Relaxed structures: KCuMoN2

In KCuMoN2, a fraction x of the K atoms was replaced by Na. Every composition used one cell of 20 atoms with 4 of these sites, and the atoms and the lattice relaxed.

KCuMoN2 (P-4m2), relaxed in PBE (VASP):
{"group": "P-4m2", "cell": {"a": 3.662, "c": 6.282}, "sites": [["Cu", "1d", 0, 0, 0.5], ["K", "1a", 0, 0, 0], ["Mo", "1c", 0.5, 0.5, 0.5], ["N", "2g", 0, 0.5, 0.6466]]}

KNaCu2Mo2N4 (P-42m), relaxed in PBE (VASP):
{"group": "P-42m", "cell": {"a": 5.16, "c": 6.024}, "sites": [["Cu", "1b", 0.5, 0.5, 0.5], ["Cu", "1c", 0, 0, 0.5], ["K", "1d", 0.5, 0.5, 0], ["Mo", "2f", 0, 0.5, 0.5], ["N", "4n", 0.2476, 0.2476, 0.6551], ["Na", "1a", 0, 0, 0]]}

NaCuMoN2 (P-4m2), relaxed in PBE (VASP):
{"group": "P-4m2", "cell": {"a": 3.61, "c": 5.664}, "sites": [["Cu", "1d", 0, 0, 0.5], ["Mo", "1c", 0.5, 0.5, 0.5], ["N", "2g", 0, 0.5, 0.6739], ["Na", "1a", 0, 0, 0]]}
